Relaxed structures: amorphous SiO2/HfO2 with an oxide layer of 75% La and 25% Gd

Each slab has the added oxide between SiO2 below and HfO2 above. Learned potentials melted, quenched and relaxed it. DFT then relaxed only its middle, for up to 12 steps.

A slab (Gd2Hf24La6O108Si24), relaxed in r2SCAN:
164
Lattice="10.5 0 0 0 10.5 0 0 0 30" pbc="T T F"
O 5.676 0.878 5.415
O 5.989 3.707 5.547
O 4.788 8.552 5.631
O 7.83 5.786 5.823
O 5.156 6.067 6.178
Si 5.198 10.013 6.234
Si 5.959 2.256 6.298
Si 6.423 5.077 6.323
O -0.001 6.681 6.27
O 2.629 6.923 6.31
Si 4.192 7.309 6.537
O 2.158 2.069 6.692
O 1.403 4.589 6.687
Si 8.938 6.659 6.678
O 8.448 8.192 6.671
O 8.978 0.225 6.906
O 7.445 2.252 6.921
O 3.774 10.405 6.904
Si 1.363 6.176 7.01
O 10.113 2.678 7.213
O 6.44 9.789 7.256
O 4.737 2.256 7.398
Si 1.163 3.161 7.373
Si 3.377 1.341 7.487
Si 8.837 1.728 7.518
Si 8.029 9.513 7.463
O 6.666 4.734 7.918
O 4.245 7.67 8.135
O 8.926 6.031 8.188
O 1.363 6.406 8.638
O 6.693 7.176 8.759
O 1.645 3.34 8.929
Si 7.486 5.762 8.872
O 2.813 1.052 8.985
O 8.643 1.626 9.126
O 8.263 9.516 9.074
Si 5.213 7.354 9.375
Si 2.491 2.382 9.912
O 4.762 5.902 10
Si 8.512 0.282 10.073
Si 1.087 6.343 10.24
O 3.681 3.403 10.383
O 7.705 5.214 10.365
O 5.264 8.469 10.562
O 10.335 5.417 10.73
O 0.754 7.848 10.829
Si 3.853 4.933 10.962
O 2.402 5.757 11.021
O 9.612 10.014 11.027
O 7.386 0.873 11.078
O 1.62 1.778 11.081
Si 8.866 5.71 11.405
O 8.745 7.375 11.43
Si 9.939 8.505 11.559
Si 5.541 8.637 12.166
O 4.409 4.833 12.463
Si 7.126 0.545 12.639
O 6.92 9.423 12.62
Si 1.637 1.44 12.655
O 4.299 9.538 12.773
O 8.623 5.082 12.855
O 1.232 10.396 12.871
O 5.654 7.269 12.962
O 5.7 1.223 13.096
O 3.194 1.513 13.137
O 10.065 8.543 13.2
O 0.656 2.458 13.341
Si 4.308 0.46 13.62
O 8.221 1.114 13.638
La 6.112 3.796 13.833
La 3.426 6.828 13.837
Si 0.658 9.462 14.062
La 7.857 7.312 14.43
La 0.003 4.093 14.599
O 1.854 8.534 14.6
O 2.214 5.104 14.905
O 6.596 5.476 15.066
O 4.277 0.239 15.191
O 10.393 10.297 15.199
O 9.681 6.125 15.289
O 4.377 3.564 15.444
Hf 8.638 0.731 15.603
O 4.243 7.22 15.827
O 7.628 9.507 15.764
O 6.968 2.103 15.999
Si 2.949 4.149 16.002
O 1.906 2.905 16.198
O 9.559 2.514 16.302
La 2.89 8.962 16.76
Gd 4.808 1.669 16.863
O 7.822 7.23 16.976
Gd 5.63 5.91 17.068
Hf 9.65 6.292 17.26
O 0.594 7.732 17.336
O 3.315 4.837 17.451
O 3.12 0.616 17.735
O 8.372 0.617 17.721
Hf 0.625 2.478 17.727
Hf 7.458 9.106 17.743
Hf 7.817 2.76 17.755
O 0.507 4.613 17.925
O 8.418 4.687 17.895
O 5.91 3.733 18.008
O 5.824 10.291 18.093
O 0.563 0.633 18.444
O 5.506 7.557 18.545
O 9.207 9.071 18.782
O 2.362 9.06 19.011
O 9.492 2.608 19.137
O 2.004 2.643 19.199
Hf 2.19 4.703 19.288
O 9.701 6.563 19.335
Hf 0.557 8.144 19.266
O 2.018 6.656 19.515
Hf 2.457 0.575 19.592
O 7.03 2.011 19.555
Hf 9.346 0.434 19.693
O 4.459 1.918 19.774
Hf 9.315 4.683 19.839
Hf 5.807 0.401 19.993
Hf 5.674 3.533 19.981
O 4.063 4.766 20.322
La 4.092 7.451 20.262
O 7.421 4.516 20.519
O 0.474 9.942 20.538
O 4.103 9.927 20.54
O 7.567 10.046 20.464
O 0.629 4.511 20.583
O 2.297 0.787 22.145
O 5.797 0.791 22.145
O 9.29 0.792 22.146
O 2.298 6.037 22.144
O 5.796 6.04 22.144
O 9.289 6.041 22.145
O 2.302 3.511 22.336
O 5.802 3.514 22.341
O 9.301 3.515 22.342
O 2.303 8.762 22.337
O 5.803 8.764 22.342
O 9.3 8.766 22.342
Hf 0.552 4.628 22.628
Hf 4.052 4.629 22.628
Hf 7.55 4.631 22.631
Hf 0.552 9.878 22.629
Hf 4.053 9.878 22.63
Hf 7.551 9.881 22.633
Hf 2.302 2.042 23.728
Hf 5.802 2.043 23.731
Hf 9.301 2.045 23.731
Hf 2.302 7.291 23.727
Hf 5.802 7.291 23.73
Hf 9.301 7.294 23.73
O 0.548 0.749 24.098
O 4.052 0.748 24.101
O 7.547 0.752 24.105
O 0.548 5.998 24.096
O 4.051 5.997 24.1
O 7.547 6.001 24.103
O 0.554 3.19 24.155
O 4.05 3.19 24.155
O 7.553 3.193 24.157
O 0.554 8.439 24.154
O 4.051 8.439 24.156
O 7.553 8.442 24.157

A slab (Gd2Hf24La6O108Si24), relaxed in r2SCAN:
164
Lattice="10.5 0 0 0 10.5 0 0 0 29" pbc="T T F"
O 1.223 1.496 5.093
O 0.797 4.043 5.086
O 8.543 4.627 5.062
O 10.306 6.548 5.084
O 5.775 4.204 5.323
O 3.434 2.932 5.377
O 0.224 9.252 5.422
Si 10.056 5 5.566
Si 1.808 2.898 5.702
Si 1.114 0.074 5.874
Si 7.151 4.893 5.886
O 6.842 6.506 5.918
O 2.092 7.518 5.914
O 2.669 10.062 5.928
Si 0.482 7.724 5.966
O 4.549 8.046 6.224
Si 4.738 3.371 6.28
Si 3.081 8.616 6.562
Si 5.918 7.465 6.855
O 5.706 2.26 7.05
O 0.391 0.531 7.242
O 10.038 4.964 7.197
O 1.788 3.089 7.339
O 7.397 4.171 7.333
O 6.677 8.809 7.337
O 8.363 1.619 7.428
O 4.088 4.281 7.476
O 0.072 7.45 7.542
Si 7.131 2.637 7.817
Si 9.507 0.617 8.05
O 5.611 6.534 8.147
O 2.691 8.867 8.127
Si 2.647 4.184 8.212
O 1.87 5.605 8.201
Si 0.286 5.98 8.222
O 8.942 9.605 8.155
Si 7.537 9.067 8.682
O 7.828 7.527 9.221
O 7.001 2.616 9.441
O 9.825 1.16 9.534
Si 6.525 6.586 9.515
O 10.126 5.914 9.649
Si 2.681 9.29 9.65
O 2.699 3.686 9.764
O 6.739 9.787 9.887
O 2.175 0.307 9.952
O 6.876 5.127 10.008
O 4.179 9.305 10.215
O 1.711 8.288 10.495
O 9.719 3.568 10.64
Si 6.595 3.67 10.618
O 5.847 7.417 10.755
Si 9.871 1.979 10.913
O 5.019 3.526 10.89
Si 5.604 9.063 10.878
Si 9.939 5.144 11.071
Si 3.455 3.478 11.171
Si 2.111 0.815 11.496
O 0.748 1.617 11.695
O 3.256 1.95 11.792
O 0.889 5.266 11.758
O 8.722 1.466 11.934
O 8.812 5.902 11.892
O 7.197 3.495 12.098
Si 1.487 8.421 12.105
O 3.198 4.553 12.382
O 5.833 9.458 12.385
O 2.209 9.949 12.457
La 8.046 7.864 12.581
O 0.009 8.546 12.705
O 2.313 7.187 12.819
Si 1.95 5.547 12.922
Si 8.271 2.621 13.04
O 9.556 3.44 13.54
O 7.306 1.956 14.145
La 4.952 2.693 14.122
O 6.714 7.324 14.104
O 1.434 5.115 14.374
La 4.639 8.919 14.619
La 0.423 9.745 14.935
O 2.356 2.323 15.042
O 10.239 1.353 15.193
Hf 0.374 3.268 15.184
O 4.782 0.828 15.321
O 3.918 6.748 15.286
O 2.618 9.727 15.834
O 5.56 3.798 15.862
La 6.067 6.126 15.918
O 8.98 9.325 16.085
La 8.14 1.363 16.307
O 9.208 3.515 16.305
Hf 3.087 1.123 16.422
Gd 2.18 6.167 16.475
O 5.699 8.421 16.544
O 0.855 8.082 16.633
O 1.235 4.146 16.888
O 9.688 6.172 17.622
Hf 9.457 8.151 17.642
O 1.401 0.772 17.663
O 6.97 0.19 18.001
O 3.569 2.37 17.978
O 3.631 5.052 18.023
O 7.106 5.311 17.954
Hf 1.962 9.237 18.031
O 3.93 10.185 18.102
Gd 5.495 3.678 18.22
Hf 9.095 4.315 18.204
O 7.669 2.703 18.42
Hf 5.79 9.109 18.373
O 2.721 7.468 18.466
Hf 1.957 3.595 18.706
O 7.706 8.041 18.73
O 0.052 9.35 18.769
O 10.464 2.901 18.915
O 5.325 7.487 19.479
Hf 0.393 0.925 19.617
Hf 3.773 1.034 19.717
Hf 7.151 1.212 19.723
Hf 3.71 6.231 19.685
Hf 7.117 6.329 19.714
O 5.387 2.245 19.859
O 8.984 0.448 20.094
O 2.088 2.14 20.057
O 2.103 4.986 20.117
O 5.464 5.065 20.118
O 8.691 5.061 20.084
O 2.087 10.137 20.069
O 5.553 10.248 20.166
O 0.217 0.991 21.798
O 3.724 0.987 21.793
O 7.229 0.988 21.793
O 0.227 6.243 21.807
O 3.733 6.242 21.799
O 7.228 6.24 21.802
O 0.224 3.717 21.996
O 3.728 3.714 21.984
O 7.227 3.713 21.993
O 0.222 8.962 21.999
O 3.723 8.962 21.992
O 7.227 8.96 21.994
Hf 1.978 4.833 22.283
Hf 5.477 4.831 22.281
Hf 8.975 4.832 22.288
Hf 1.973 10.079 22.282
Hf 5.476 10.076 22.276
Hf 8.973 10.08 22.282
Hf 0.223 2.244 23.383
Hf 3.725 2.244 23.375
Hf 7.224 2.24 23.379
Hf 0.224 7.496 23.392
Hf 3.726 7.493 23.385
Hf 7.225 7.492 23.389
O 5.476 0.948 23.745
O 1.973 0.952 23.749
O 8.971 0.949 23.756
O 1.978 3.393 23.805
O 5.472 3.39 23.805
O 8.973 3.391 23.813
O 1.984 6.201 23.757
O 5.476 6.198 23.758
O 8.974 6.2 23.764
O 1.974 8.644 23.813
O 5.475 8.642 23.809
O 8.973 8.643 23.817

A slab (Gd2Hf24La6O108Si24), relaxed in r2SCAN:
164
Lattice="10.5 0 0 0 10.5 0 0 0 30" pbc="T T F"
O 5.078 5.465 5.52
O 4.267 8.167 5.467
O 4.216 2.88 5.595
O 3.462 0.288 5.709
O 9.48 2.924 5.907
O 1.594 2.156 5.989
O 6.843 3.628 5.959
Si 5.203 6.975 6.146
O 1.657 8.867 6.106
Si 5.261 3.991 6.22
O 6.788 7.422 6.248
Si 3.259 9.254 6.217
O 10.28 0.239 6.342
Si 3.172 1.799 6.266
O 8.656 5.58 6.429
Si 0.085 1.847 6.538
Si 8.335 3.964 6.534
O 9.494 8.159 6.478
Si 0.212 9.227 6.829
Si 8.275 7.118 6.91
O 4.516 6.729 7.585
O 4.916 3.97 7.832
O 3.715 9.208 7.787
O 3.427 1.845 7.877
O 0.013 2.103 8.139
O 8.313 3.641 8.114
O 0.502 9.185 8.447
O 8.092 7.309 8.53
Si 3.869 7.798 8.585
Si 4.4 2.756 8.805
Si 9.313 2.744 9.008
O 2.362 7.375 9.013
O 5.733 1.923 9.2
Si 1.018 8.089 9.516
O 10.467 6.842 9.573
O 8.32 1.607 9.658
Si 8.902 7.223 9.956
O 4.658 7.97 9.956
O 3.524 3.282 10.053
O 9.957 3.474 10.301
Si 6.861 1.695 10.353
O 1.375 1.637 10.83
O 8.895 8.596 10.755
O 8.549 5.96 10.948
O 6.504 0.291 11.036
O 1.276 8.623 11.004
Si 2.612 2.64 11.219
Si 0.254 2.72 11.498
O 6.844 2.789 11.575
Si 4.756 7.819 11.552
O 6.299 7.34 11.763
O 1.554 3.751 11.864
O 4.687 9.318 12.231
O 3.6 1.984 12.282
La 1.502 6.452 12.325
La 10.151 9.756 12.277
O 3.802 6.843 12.387
O 9.873 1.916 12.546
Si 5.973 10.27 12.456
Si 8.636 5.735 12.551
O 7.308 4.926 13.005
Si 6.845 3.391 13.092
O 9.995 5.115 13.127
Si 6.958 7.821 13.149
O 7.217 9.44 13.102
O 8.445 7.19 13.316
O 5.61 0.932 13.503
Si 4.468 2.06 13.631
O 5.283 3.476 13.668
O 0.637 8.11 13.728
O 1.452 0.3 13.944
O 7.707 2.736 14.292
O 2.233 5.539 14.281
O 6.082 7.485 14.432
O 9.482 9.995 14.737
Gd 9.554 1.636 14.829
Gd 4.208 6.31 14.84
O 3.573 1.809 14.93
O 1.09 2.674 14.981
Si 2.009 1.349 15.082
La 0.467 4.874 15.448
Hf 0.853 9.3 15.379
O 2.544 8.101 15.828
La 7.994 8.255 16.061
O 1.694 0.443 16.376
O 5.693 5.492 16.394
La 7.394 3.999 16.523
O 6.522 9.634 16.498
O 8.896 5.786 16.619
O 9.515 2.74 16.822
O 3.322 5.967 16.932
Si 2.263 7.169 17.14
O 10.226 8.998 17.066
O 0.81 6.476 17.222
La 4.895 9.66 17.959
Hf 4.884 5.66 18.244
O 2.773 7.994 18.431
O 6.174 1.188 18.525
O 5.994 3.942 18.473
O 5.663 7.483 18.45
Hf 9.617 6.041 18.59
O 8.319 7.762 18.582
O 3.483 0.967 18.714
O 8.452 4.261 18.7
O 8.954 0.708 18.84
O 3.491 4.105 18.802
Hf 9.746 2.633 18.87
Hf 9.74 9.292 19.006
O 0.418 4.547 19.13
Hf 4.753 2.462 19.207
O 0.176 7.44 19.651
O 0.984 2.229 19.772
O 0.926 9.803 19.875
Hf 6.947 7.663 20.128
O 6.14 9.527 20.068
Hf 2.255 0.717 20.234
Hf 7.287 0.718 20.167
Hf 2.075 4.149 20.174
O 5.883 5.826 20.241
Hf 7.166 4.262 20.293
Hf 1.995 7.919 20.279
O 8.61 2.555 20.639
O 2.801 6.033 20.604
O 8.463 5.988 20.607
O 6.054 2.493 20.697
O 8.549 9.434 20.707
O 3.317 2.512 20.779
O 3.277 9.465 20.756
O 2.07 0.745 22.343
O 7.32 0.742 22.344
O 2.07 4.243 22.345
O 7.317 4.244 22.345
O 2.07 7.744 22.342
O 7.32 7.74 22.342
O 4.598 0.745 22.544
O 9.85 0.741 22.543
O 4.598 4.247 22.543
O 9.848 4.239 22.544
O 4.599 7.745 22.541
O 9.848 7.742 22.541
Hf 3.487 2.495 22.828
Hf 8.737 2.49 22.829
Hf 3.486 5.996 22.828
Hf 8.737 5.991 22.828
Hf 3.487 9.493 22.828
Hf 8.738 9.492 22.828
Hf 0.826 0.74 23.931
Hf 6.073 0.743 23.93
Hf 0.824 4.239 23.93
Hf 6.072 4.244 23.931
Hf 0.823 7.74 23.929
Hf 6.075 7.743 23.929
O 2.121 2.492 24.301
O 7.368 2.492 24.3
O 2.121 5.994 24.302
O 7.372 5.995 24.302
O 2.121 9.492 24.301
O 7.37 9.495 24.299
O 4.927 2.496 24.356
O 10.18 2.489 24.355
O 4.93 5.997 24.355
O 10.181 5.99 24.353
O 4.929 9.493 24.355
O 10.18 9.49 24.355

A slab (Gd2Hf24La6O108Si24), relaxed in r2SCAN:
164
Lattice="10.5 0 0 0 10.5 0 0 0 29" pbc="T T F"
O 6.141 0.869 5.038
O 5.346 5.989 5.217
O 4.824 8.987 5.159
O 8.602 1.873 5.325
O 6.362 3.542 5.265
O 3.577 0.885 5.659
Si 7.016 2.098 5.665
Si 4.957 0.007 5.766
O 0.947 1.643 5.799
O 10.083 3.88 5.788
O 9.335 6.486 5.849
Si 5.143 7.518 5.826
O 1.465 5.712 5.893
Si 9.977 2.309 6.134
Si 5.979 4.816 6.195
Si 10.425 5.354 6.345
O 6.708 7.78 6.307
Si 2.174 0.802 6.479
O 1.809 9.721 6.451
Si 7.979 6.825 6.725
O 3.753 7.246 6.69
O 7.331 5.355 6.914
Si 2.366 6.455 7.044
O 6.782 2.084 7.278
O 5.356 10.391 7.364
O 5.014 4.557 7.475
O 1.222 7.476 7.589
O 9.706 1.882 7.681
Si 1.21 9.049 7.799
O 10.347 5.186 7.96
O 8.545 7.534 8.045
Si 6.513 0.741 8.135
O 2.41 1.189 8.075
O 10.334 9.829 8.074
O 2.702 5.34 8.171
O 7.905 10.429 8.154
Si 9.359 0.531 8.515
Si 4.13 4.897 8.792
O 2.042 9.446 9.174
Si 2.333 0.512 9.537
Si 10.312 5.098 9.564
O 4.677 6.264 9.578
Si 8.428 7.342 9.614
O 6.034 0.697 9.687
O 4.042 3.717 9.848
O 6.9 7.554 9.923
O 9.32 1.024 10.035
O 8.883 5.806 10.036
O 10.189 3.564 10.079
O 1.309 1.403 10.433
O 9.317 8.424 10.4
O 3.641 0.605 10.451
O 0.912 5.86 10.467
Si 5.47 7.252 10.553
Si 10.364 2.058 10.702
O 4.869 8.769 10.688
Si 5.076 10.387 10.751
O 6.664 3.33 11.791
La 4.64 2.959 11.91
O 5.83 6.543 12.006
Si 9.512 8.523 12.022
Si 1.091 6.306 12.059
O 5.428 0.422 12.215
O 9.94 2.26 12.227
O 0.433 7.804 12.333
La 8.489 4.304 12.363
O 2.636 6.318 12.447
O 8.292 7.577 12.636
O 9.446 9.999 12.572
O 0.155 5.363 13.02
Si 6.88 7.017 13.245
Hf 9.088 1.105 13.749
O 5.96 8.058 14.027
O 7.299 5.698 14.1
O 3.987 4.184 14.339
La 3.842 6.671 14.302
Gd 5.342 10.226 14.324
O 8.54 2.993 14.386
O 3.168 9.261 14.373
O 7.583 0.223 14.649
O 5.235 1.965 14.796
O 10.401 0.706 15.122
O 2.55 1.96 15.1
Si 3.923 2.815 15.216
La 10.343 6.133 15.284
O 1.912 7.023 15.454
Hf 1.808 9.023 15.736
O 10.261 8.412 15.811
La 7.012 3.642 15.963
Hf 0.956 1.899 16.331
O 1.064 4.051 16.348
O 5.937 9.352 16.417
La 8.422 9.64 16.513
O 4.11 3.196 16.814
O 3.321 8.788 16.995
O 9.115 5.188 17.147
O 3.94 6.139 17.245
O 1.381 0.165 17.294
O 9.618 2.271 17.431
Si 4.777 9.236 17.483
Hf 2.786 4.631 17.553
O 6.869 2.443 17.898
O 6.407 5.287 17.914
Hf 10.412 3.968 18.203
O 8.254 7.75 18.253
O 4.648 0.134 18.353
O 1.576 2.575 18.351
O 1.221 5.66 18.51
Hf 8.029 5.797 18.849
O 5.117 8.301 18.826
O 8.222 10.389 18.78
Gd 4.866 2.357 19.013
Hf 4.874 6.165 19.061
O 3.923 4.373 19.188
Hf 1.334 0.559 19.294
Hf 8.217 1.895 19.291
O 0.152 9.177 19.276
O 8.858 3.992 19.449
Hf 1.322 7.448 19.662
O 2.486 9.24 19.688
Hf 8.804 8.78 19.793
O 10.125 1.299 20.103
O 9.898 6.854 20.147
Hf 4.282 9.688 20.133
O 3.185 1.068 20.171
O 6.496 1.382 20.221
O 6.6 6.467 20.172
O 3.139 6.758 20.162
O 1.292 2.766 21.78
O 4.785 2.768 21.778
O 8.293 2.765 21.777
O 1.291 8.015 21.775
O 4.786 8.018 21.775
O 8.293 8.016 21.773
O 1.295 0.239 21.97
O 4.793 0.243 21.969
O 8.295 0.241 21.971
O 1.296 5.488 21.971
O 4.793 5.492 21.97
O 8.296 5.49 21.965
Hf 3.043 1.36 22.263
Hf 6.545 1.358 22.261
Hf 10.046 1.357 22.262
Hf 3.044 6.609 22.261
Hf 6.546 6.607 22.256
Hf 10.046 6.607 22.258
Hf 1.295 4.022 23.364
Hf 4.794 4.025 23.361
Hf 8.296 4.024 23.358
Hf 1.294 9.271 23.36
Hf 4.793 9.274 23.359
Hf 8.295 9.27 23.358
O 3.043 2.732 23.735
O 6.543 2.733 23.729
O 10.045 2.73 23.733
O 3.042 7.982 23.731
O 6.544 7.981 23.724
O 10.043 7.979 23.727
O 3.046 5.175 23.791
O 6.547 5.173 23.785
O 10.043 5.173 23.787
O 3.045 10.424 23.789
O 6.544 10.422 23.788
O 10.045 10.42 23.789

A slab (Gd2Hf24La6O108Si24), relaxed in r2SCAN:
164
Lattice="10.5 0 0 0 10.5 0 0 0 29" pbc="T T F"
O 1.266 4.502 5.017
O 0.423 7.21 5.125
O 9.204 5.132 5.194
O 2.024 1.841 5.342
O 6.231 4.824 5.381
O 1.295 9.807 5.41
O 7.524 7.031 5.45
O 6.347 9.361 5.531
Si 0.225 5.643 5.581
O 9.134 9.117 5.565
O 3.734 3.728 5.726
Si 2.143 3.384 5.846
Si 7.704 5.474 5.788
Si 0.193 8.676 5.85
O 3.873 10.435 5.934
Si 7.675 8.526 6.012
Si 2.305 0.413 6.076
Si 4.957 4.532 6.41
Si 5.14 9.681 6.607
O 4.251 5.845 7.048
O 0.579 5.734 7.175
O 7.866 5.01 7.337
O 4.654 8.32 7.346
O 1.551 3.405 7.388
O 0.396 8.59 7.442
O 5.615 3.677 7.627
O 7.579 8.41 7.637
O 2.048 0.667 7.659
O 5.914 10.472 7.808
O 7.849 2.363 8.076
Si 4.088 7.032 8.136
Si 7.139 3.821 8.156
Si 1.022 4.642 8.299
O 2.556 7.418 8.486
Si 7.001 9.549 8.632
O 8.314 10.478 8.741
Si 1.189 8.236 8.79
O 10.255 4.114 9.12
Si 2.198 0.747 9.267
Si 8.13 1.428 9.373
O 2.163 4.872 9.514
O 4.93 6.886 9.452
O 1.333 9.756 9.649
O 7.073 4.229 9.713
O 1.288 1.929 9.84
O 3.635 0.654 9.906
O 0.229 7.748 10.015
O 6.613 8.805 10.002
O 9.392 1.969 10.109
Si 0.1 2.992 10.264
O 4.583 4.574 10.505
Si 5.718 7.612 10.688
O 7.248 1.065 10.786
Si 3.003 4.475 10.927
Si 6.14 4.737 10.956
Si 0.234 9.128 10.95
O 9.355 9.92 11.099
O 6.52 6.302 11.281
O 2.947 2.984 11.54
La 4.726 1.59 11.745
O 0.289 3.6 11.702
O 4.743 8.293 11.722
Si 8.411 0.497 11.926
O 6.403 3.71 12.168
O 2.674 5.527 12.166
O 1.023 9.109 12.288
O 9.194 1.669 12.665
O 3.196 0.341 13.006
La 2.956 8.12 13.047
O 7.659 10.205 13.129
La 1.082 2.01 13.235
La 8.103 3.633 13.824
Si 2.349 5.186 13.816
O 0.801 5.504 14.147
O 2.601 3.644 14.216
Si 3.691 0.298 14.579
O 3.284 6.299 14.582
O 5.016 1.159 14.696
Si 8.277 10.388 14.671
O 9.897 10.248 14.816
O 3.828 9.235 14.997
O 7.898 1.44 15.174
O 10.358 2.635 15.161
O 8.348 5.527 15.221
O 2.312 0.871 15.348
O 6.319 3.844 15.369
O 1.268 8.172 15.499
O 7.602 9.157 15.499
La 10.367 6.363 16.032
Hf 0.986 10.035 16.09
Gd 6.007 1.865 16.575
La 1.931 3.321 16.556
Hf 7 5.16 16.635
Gd 3.361 7.618 16.558
Hf 9.27 2.12 16.796
O 4.081 2.805 17.15
O 5.988 7.079 17.167
O 1.955 5.896 17.284
O 0.058 0.693 17.438
Hf 7.209 8.87 17.404
O 7.908 0.46 17.539
O 7.739 3.436 17.472
O 10.274 3.803 17.496
O 2.21 9.385 17.587
O 5.506 9.855 17.725
O 8.766 6 17.961
O 5.514 4.851 18.185
O 9.095 8.715 18.289
O 2.34 3.753 18.844
Hf 4.32 3.455 18.988
O 3.577 7.418 18.977
O 5.579 1.916 19.066
Hf 9.214 0.182 19.171
O 9.213 2.122 19.161
Hf 9.037 4.051 19.17
Hf 1.997 5.718 19.267
Hf 5.497 6.52 19.277
O 0.732 7.452 19.433
O 7.04 7.792 19.418
Hf 5.544 0.077 19.541
Hf 2.046 9.024 19.518
Hf 9.013 7.099 19.617
O 0.077 5.141 19.979
O 7.534 5.296 20.033
O 0.483 10.197 20.02
O 3.932 5.236 20.078
O 3.678 10.208 20.061
O 7.436 10.357 20.093
O 2.08 3.646 21.656
O 5.583 3.637 21.659
O 9.079 3.641 21.656
O 2.075 8.892 21.655
O 5.581 8.888 21.661
O 9.071 8.891 21.659
O 2.078 6.168 21.841
O 5.577 6.162 21.849
O 9.075 6.166 21.845
O 2.08 0.916 21.857
O 5.58 0.913 21.864
O 9.078 0.916 21.86
Hf 3.826 5.049 22.139
Hf 7.327 5.047 22.139
Hf 0.326 5.051 22.134
Hf 0.327 10.302 22.145
Hf 3.828 10.302 22.151
Hf 7.329 10.299 22.152
Hf 2.08 2.388 23.241
Hf 5.582 2.384 23.246
Hf 9.082 2.387 23.244
Hf 2.076 7.632 23.235
Hf 5.578 7.629 23.239
Hf 9.076 7.63 23.238
O 0.329 3.676 23.607
O 3.827 3.675 23.611
O 7.332 3.674 23.614
O 0.323 8.921 23.61
O 3.823 8.92 23.613
O 7.325 8.918 23.619
O 0.331 1.236 23.672
O 3.829 1.236 23.678
O 7.331 1.234 23.68
O 0.328 6.481 23.661
O 3.824 6.48 23.665
O 7.327 6.478 23.666

A slab (Gd2Hf24La6O108Si24), relaxed in r2SCAN:
164
Lattice="10.5 0 0 0 10.5 0 0 0 30" pbc="T T F"
O 4.432 2.27 5.425
O 1.666 3.479 5.542
O 6.175 0.134 5.711
O 7.003 2.709 5.843
O 9.395 3.806 5.769
O 8.606 9.774 6.094
Si 5.783 1.675 6.152
Si 3.135 2.977 6.158
O 7.207 5.324 6.385
O 6.801 7.912 6.367
O 0.163 8.031 6.417
Si 0.353 3.848 6.494
Si 7.929 3.869 6.496
Si 7.053 9.508 6.537
O 0.58 0.2 6.651
O 3.737 4.37 6.723
Si 10.016 9.482 6.834
O 2.503 6.864 6.87
O 0.433 5.36 7.11
O 2.725 1.775 7.164
Si 6.63 6.561 7.272
Si 0.928 6.899 7.323
Si 3.577 5.791 7.469
O 0.365 2.667 7.64
O 5.041 6.431 7.561
Si 1.262 1.297 7.653
O 5.627 1.62 7.787
O 8.175 3.65 8.082
O 6.676 9.743 8.11
O 9.646 9.429 8.402
O 7.392 6.573 8.717
Si 6.426 0.661 8.845
O 2.892 5.455 8.901
O 0.65 7.372 8.879
O 1.536 0.612 9.082
O 7.923 1.244 9.107
Si 8.025 2.808 9.485
Si 10.263 8.535 9.572
O 0.638 4.623 9.812
O 5.65 0.386 10.191
Si 2.186 4.865 10.205
Si 7.958 6.691 10.206
O 6.678 3.207 10.348
O 8.968 7.978 10.414
O 3.175 9.314 10.415
Si 1.984 10.339 10.424
O 9.296 2.926 10.501
O 2.839 3.43 10.55
O 8.757 5.378 10.563
O 0.553 9.448 10.681
Si 9.953 4.35 10.861
O 6.756 6.821 11.285
O 2.178 5.851 11.512
O 2.198 1.008 11.554
La 5.136 9.244 11.608
Si 2.992 2.421 11.814
Si 6.037 2.973 11.84
O 4.601 2.219 11.956
O 5.752 4.5 12.414
O 0.04 4.599 12.353
O 7.347 9.956 12.509
Gd 9.613 9.271 12.614
Si 1.002 5.928 12.688
Si 6.464 5.953 12.696
O 0.121 7.266 12.742
O 7.015 2.152 12.811
O 2.384 3.047 13.157
O 9.328 0.926 13.287
Si 7.69 0.795 13.418
O 5.4 6.939 13.376
O 7.849 5.696 13.487
O 4.023 9.499 13.723
O 1.206 9.669 13.964
O 1.694 5.885 14.146
La 0.744 1.759 14.561
Si 2.702 9.87 14.642
La 3.417 4.488 14.744
O 9.082 8.852 14.671
O 7.264 0.428 14.945
Si 8.232 5.387 15.092
O 2.729 0.885 15.162
Gd 0.466 7.66 15.18
La 5.388 8.226 15.268
O 8.41 3.82 15.457
O 9.57 6.093 15.601
O 6.875 6.056 15.796
O 2.8 8.772 15.893
O 4.2 6.428 16.209
Hf 8.62 10.013 16.178
O 9.732 1.17 16.342
O 1.917 3.466 16.286
O 4.686 3.734 16.535
O 10.169 8.772 17.008
O 6.943 9.072 17.062
Hf 5.589 5.369 17.162
La 9.485 3.311 17.391
Hf 3.027 3.009 17.901
O 7.366 4.537 18.166
La 2.924 8.131 18.221
O 1.778 1.54 18.394
O 1.093 6.71 18.512
O 5.279 7.092 18.562
O 4.787 1.883 18.682
O 7.965 1.931 18.681
O 8.341 6.986 18.731
O 4.715 4.499 18.923
Hf 10.11 8.107 18.855
Hf 6.904 8.384 18.936
Hf 6.348 3.118 19.184
O 2.134 4.169 19.209
O 8.692 9.536 19.237
O 1.005 9.301 19.541
O 3.474 9.824 19.587
O 9.891 4.515 19.753
Hf 1.463 0.641 20.083
O 6.383 9.932 20.056
Hf 4.726 0.609 20.246
Hf 8.23 0.683 20.21
Hf 1.174 5.536 20.15
Hf 8.32 5.607 20.212
Hf 4.979 5.907 20.307
O 10.1 1.381 20.626
O 6.607 4.523 20.642
O 3.089 6.644 20.576
O 10.028 6.933 20.728
O 6.619 7.106 20.733
O 3.07 1.688 20.824
O 6.532 1.831 20.785
O 1.324 0.508 22.363
O 4.825 0.512 22.363
O 8.332 0.507 22.364
O 1.323 5.758 22.364
O 4.822 5.76 22.362
O 8.332 5.759 22.364
O 1.323 3.036 22.559
O 4.82 3.039 22.556
O 8.321 3.036 22.561
O 1.32 8.286 22.563
O 4.82 8.287 22.559
O 8.317 8.285 22.562
Hf 3.071 1.924 22.847
Hf 6.57 1.926 22.848
Hf 10.072 1.923 22.847
Hf 3.069 7.175 22.849
Hf 6.568 7.175 22.85
Hf 10.069 7.173 22.85
Hf 1.323 4.509 23.948
Hf 4.821 4.51 23.947
Hf 8.324 4.51 23.948
Hf 1.321 9.76 23.949
Hf 4.821 9.761 23.948
Hf 8.321 9.759 23.949
O 3.07 0.555 24.319
O 6.573 0.555 24.318
O 10.073 0.553 24.321
O 3.071 5.806 24.321
O 6.572 5.804 24.319
O 10.073 5.804 24.323
O 3.073 3.364 24.373
O 6.569 3.365 24.372
O 10.072 3.363 24.371
O 3.071 8.615 24.374
O 6.567 8.613 24.376
O 10.068 8.613 24.373
